Relaxed structures from a DFT study of CH2C(C)O adsorbed on Rh(211)

They can include metastable forms and reference structures, such as a clean host or a free molecule. Learned potentials proposed many of the starting structures, and made any amorphous part.

A slab (C3H2ORh72), relaxed in rev-vdW-DF2 with the first 36 atoms held:
78
Lattice="10.4379 0 0 -2.0876 10.227 0 0 0 25" pbc="T T F"
Rh 9.394 0.852 6
Rh 7.307 2.557 6
Rh 5.219 4.261 6
Rh 3.131 5.966 6
Rh 1.044 7.67 6
Rh -1.044 9.375 6
Rh 3.479 0 6.778
Rh 1.392 1.704 6.778
Rh -0.696 3.409 6.778
Rh 7.654 5.114 6.778
Rh 5.567 6.818 6.778
Rh 3.479 8.523 6.778
Rh 5.915 0.852 7.556
Rh 3.827 2.557 7.556
Rh 1.74 4.261 7.556
Rh -0.348 5.966 7.556
Rh 8.002 7.67 7.556
Rh 5.915 9.375 7.556
Rh 0 0 8.334
Rh 8.35 1.704 8.334
Rh 6.263 3.409 8.334
Rh 4.175 5.114 8.334
Rh 2.088 6.818 8.334
Rh 0 8.523 8.334
Rh 2.436 0.852 9.112
Rh 0.348 2.557 9.112
Rh 8.698 4.261 9.112
Rh 6.611 5.966 9.112
Rh 4.523 7.67 9.112
Rh 2.436 9.375 9.112
Rh 6.959 0 9.89
Rh 4.871 1.704 9.89
Rh 2.783 3.409 9.89
Rh 0.696 5.114 9.89
Rh -1.392 6.818 9.89
Rh 6.959 8.523 9.89
Rh 9.392 0.828 10.636
Rh 7.295 2.541 10.645
Rh 5.195 4.258 10.631
Rh 1.041 7.669 10.641
Rh 3.115 5.957 10.652
Rh -1.052 9.359 10.652
Rh 1.374 1.683 11.4
Rh 9.717 3.383 11.414
Rh 7.639 5.085 11.409
Rh 5.548 6.797 11.397
Rh 3.462 8.506 11.401
Rh 1.377 10.207 11.402
Rh 5.904 0.838 12.185
Rh 3.838 2.56 12.178
Rh 1.739 4.265 12.178
Rh -0.346 5.97 12.172
Rh 8.006 7.671 12.176
Rh 5.91 9.388 12.192
Rh -0.001 0.009 13.024
Rh 4.178 5.12 13.022
Rh 2.083 6.817 13.035
Rh 0.001 8.524 13.037
Rh 8.357 1.679 13.088
Rh 6.23 3.422 13.054
Rh 2.439 0.842 13.7
Rh 0.384 2.543 13.709
Rh 6.591 5.995 13.704
Rh 4.514 7.661 13.697
Rh 2.424 9.36 13.711
Rh 8.683 4.248 13.838
Rh 2.745 3.382 14.412
Rh 0.657 5.066 14.412
Rh 9.009 6.775 14.412
Rh 6.946 8.471 14.414
Rh 4.8 1.706 14.494
C 7.48 2.81 14.493
Rh 4.843 10.12 14.487
C 6.852 2.142 15.655
O 7.404 1.027 16.099
C 5.63 2.648 16.221
H 5.467 3.729 16.178
H 5.267 2.138 17.12

A slab (C3H2ORh72), relaxed in rev-vdW-DF2 with the first 36 atoms held:
78
Lattice="10.4379 0 0 -2.0876 10.227 0 0 0 25" pbc="T T F"
Rh 9.394 0.852 6
Rh 7.307 2.557 6
Rh 5.219 4.261 6
Rh 3.131 5.966 6
Rh 1.044 7.67 6
Rh -1.044 9.375 6
Rh 3.479 0 6.778
Rh 1.392 1.704 6.778
Rh -0.696 3.409 6.778
Rh 7.654 5.114 6.778
Rh 5.567 6.818 6.778
Rh 3.479 8.523 6.778
Rh 5.915 0.852 7.556
Rh 3.827 2.557 7.556
Rh 1.74 4.261 7.556
Rh -0.348 5.966 7.556
Rh 8.002 7.67 7.556
Rh 5.915 9.375 7.556
Rh 0 0 8.334
Rh 8.35 1.704 8.334
Rh 6.263 3.409 8.334
Rh 4.175 5.114 8.334
Rh 2.088 6.818 8.334
Rh 0 8.523 8.334
Rh 2.436 0.852 9.112
Rh 0.348 2.557 9.112
Rh 8.698 4.261 9.112
Rh 6.611 5.966 9.112
Rh 4.523 7.67 9.112
Rh 2.436 9.375 9.112
Rh 6.959 0 9.89
Rh 4.871 1.704 9.89
Rh 2.783 3.409 9.89
Rh 0.696 5.114 9.89
Rh -1.392 6.818 9.89
Rh 6.959 8.523 9.89
Rh 7.303 2.557 10.648
Rh 3.135 5.95 10.641
Rh 1.029 7.662 10.635
Rh -1.065 9.361 10.647
Rh 9.382 0.847 10.651
Rh 5.213 4.251 10.651
Rh 1.371 1.677 11.398
Rh 9.723 3.39 11.397
Rh 7.634 5.098 11.409
Rh 5.541 6.807 11.441
Rh 3.476 8.509 11.399
Rh 1.38 10.199 11.403
Rh 5.935 0.857 12.163
Rh 3.834 2.553 12.171
Rh 1.743 4.249 12.172
Rh -0.351 5.962 12.181
Rh 8.006 7.655 12.211
Rh 5.902 9.367 12.188
Rh 10.415 -0.001 13.04
Rh 8.344 1.709 13.044
Rh 6.266 3.416 13.044
Rh 4.191 5.085 13.015
Rh 2.047 6.781 12.962
Rh -0.034 8.561 12.968
Rh 2.42 0.851 13.694
Rh 0.325 2.534 13.694
Rh 8.688 4.264 13.708
Rh 6.625 5.975 13.724
Rh 2.395 9.429 13.765
Rh 4.441 7.631 13.885
Rh 6.957 0.01 14.43
Rh 4.843 1.679 14.413
Rh 2.761 3.345 14.408
Rh 6.891 8.487 14.427
Rh 0.692 4.989 14.463
Rh -1.313 6.852 14.494
C 2.534 7.694 14.665
C 1.493 7.042 15.506
O 0.321 7.63 15.639
C 1.742 5.768 16.139
H 2.792 5.467 16.23
H 1.103 5.524 16.995

A slab (C3H2ORh72), relaxed in rev-vdW-DF2 with the first 36 atoms held:
78
Lattice="10.4379 0 0 -2.0876 10.227 0 0 0 25" pbc="T T F"
Rh 9.394 0.852 6
Rh 7.307 2.557 6
Rh 5.219 4.261 6
Rh 3.131 5.966 6
Rh 1.044 7.67 6
Rh -1.044 9.375 6
Rh 3.479 0 6.778
Rh 1.392 1.704 6.778
Rh -0.696 3.409 6.778
Rh 7.654 5.114 6.778
Rh 5.567 6.818 6.778
Rh 3.479 8.523 6.778
Rh 5.915 0.852 7.556
Rh 3.827 2.557 7.556
Rh 1.74 4.261 7.556
Rh -0.348 5.966 7.556
Rh 8.002 7.67 7.556
Rh 5.915 9.375 7.556
Rh 0 0 8.334
Rh 8.35 1.704 8.334
Rh 6.263 3.409 8.334
Rh 4.175 5.114 8.334
Rh 2.088 6.818 8.334
Rh 0 8.523 8.334
Rh 2.436 0.852 9.112
Rh 0.348 2.557 9.112
Rh 8.698 4.261 9.112
Rh 6.611 5.966 9.112
Rh 4.523 7.67 9.112
Rh 2.436 9.375 9.112
Rh 6.959 0 9.89
Rh 4.871 1.704 9.89
Rh 2.783 3.409 9.89
Rh 0.696 5.114 9.89
Rh -1.392 6.818 9.89
Rh 6.959 8.523 9.89
Rh 9.392 0.835 10.64
Rh 7.298 2.541 10.648
Rh 3.124 5.957 10.65
Rh -1.051 9.358 10.642
Rh 5.205 4.249 10.65
Rh 1.035 7.656 10.654
Rh 1.362 1.687 11.425
Rh 9.725 3.372 11.418
Rh 7.638 5.088 11.394
Rh 5.544 6.797 11.405
Rh 3.455 8.498 11.4
Rh 1.369 10.208 11.396
Rh 5.911 0.847 12.183
Rh 3.827 2.558 12.177
Rh 1.73 4.253 12.182
Rh -0.344 5.965 12.172
Rh 7.997 7.666 12.17
Rh 5.886 9.364 12.164
Rh 8.368 1.697 13.044
Rh 6.272 3.387 13.018
Rh 4.175 5.116 13.038
Rh 2.091 6.82 13.046
Rh -0.002 8.527 13.029
Rh 0.035 0.014 13.068
Rh 2.456 0.852 13.702
Rh 8.684 4.288 13.696
Rh 6.589 5.921 13.68
Rh 4.505 7.66 13.702
Rh 2.427 9.36 13.69
Rh 0.342 2.606 13.852
Rh 4.832 1.663 14.413
Rh 2.785 3.39 14.418
Rh 0.668 5.131 14.42
Rh 8.99 6.787 14.407
Rh 6.946 8.464 14.435
Rh 6.917 0.03 14.531
C 9.06 0.256 14.489
C 9.024 1.213 15.594
C -0.256 2.071 15.845
O 7.893 1.25 16.185
H 0.62 1.479 16.156
H -0.459 2.901 16.532

A slab (C3H2ORh72), relaxed in rev-vdW-DF2 with the first 36 atoms held:
78
Lattice="10.4379 0 0 -2.0876 10.227 0 0 0 25" pbc="T T F"
Rh 9.394 0.852 6
Rh 7.307 2.557 6
Rh 5.219 4.261 6
Rh 3.131 5.966 6
Rh 1.044 7.67 6
Rh -1.044 9.375 6
Rh 3.479 0 6.778
Rh 1.392 1.704 6.778
Rh -0.696 3.409 6.778
Rh 7.654 5.114 6.778
Rh 5.567 6.818 6.778
Rh 3.479 8.523 6.778
Rh 5.915 0.852 7.556
Rh 3.827 2.557 7.556
Rh 1.74 4.261 7.556
Rh -0.348 5.966 7.556
Rh 8.002 7.67 7.556
Rh 5.915 9.375 7.556
Rh 0 0 8.334
Rh 8.35 1.704 8.334
Rh 6.263 3.409 8.334
Rh 4.175 5.114 8.334
Rh 2.088 6.818 8.334
Rh 0 8.523 8.334
Rh 2.436 0.852 9.112
Rh 0.348 2.557 9.112
Rh 8.698 4.261 9.112
Rh 6.611 5.966 9.112
Rh 4.523 7.67 9.112
Rh 2.436 9.375 9.112
Rh 6.959 0 9.89
Rh 4.871 1.704 9.89
Rh 2.783 3.409 9.89
Rh 0.696 5.114 9.89
Rh -1.392 6.818 9.89
Rh 6.959 8.523 9.89
Rh 9.388 0.835 10.65
Rh 7.305 2.541 10.65
Rh 5.207 4.255 10.646
Rh 3.116 5.957 10.644
Rh 1.035 7.665 10.65
Rh -1.048 9.368 10.65
Rh 1.37 1.685 11.4
Rh 9.714 3.388 11.408
Rh 7.644 5.1 11.395
Rh 5.553 6.787 11.411
Rh 3.459 8.499 11.402
Rh 1.376 10.206 11.398
Rh 5.913 0.853 12.186
Rh 3.825 2.558 12.181
Rh 1.734 4.259 12.182
Rh -0.36 5.971 12.177
Rh 8.008 7.664 12.177
Rh 5.912 9.371 12.176
Rh 8.37 1.668 13.015
Rh 6.235 3.372 13.013
Rh 4.137 5.135 12.995
Rh 2.074 6.815 13.033
Rh 0 8.526 13.044
Rh -2.081 10.222 13.043
Rh 2.428 0.839 13.7
Rh 0.346 2.551 13.705
Rh 4.507 7.666 13.703
Rh 2.428 9.365 13.706
Rh 8.715 4.24 13.802
Rh 6.573 5.983 13.803
Rh 2.754 3.389 14.431
Rh 0.663 5.081 14.418
Rh -1.386 6.835 14.433
Rh 6.922 8.493 14.417
Rh 4.842 10.186 14.422
Rh 4.82 1.678 14.468
C 6.916 4.238 14.659
C 6.499 3.559 15.937
H 4.39 3.973 15.854
C 5.071 3.091 15.994
O 7.312 3.323 16.819
H 4.858 2.581 16.946
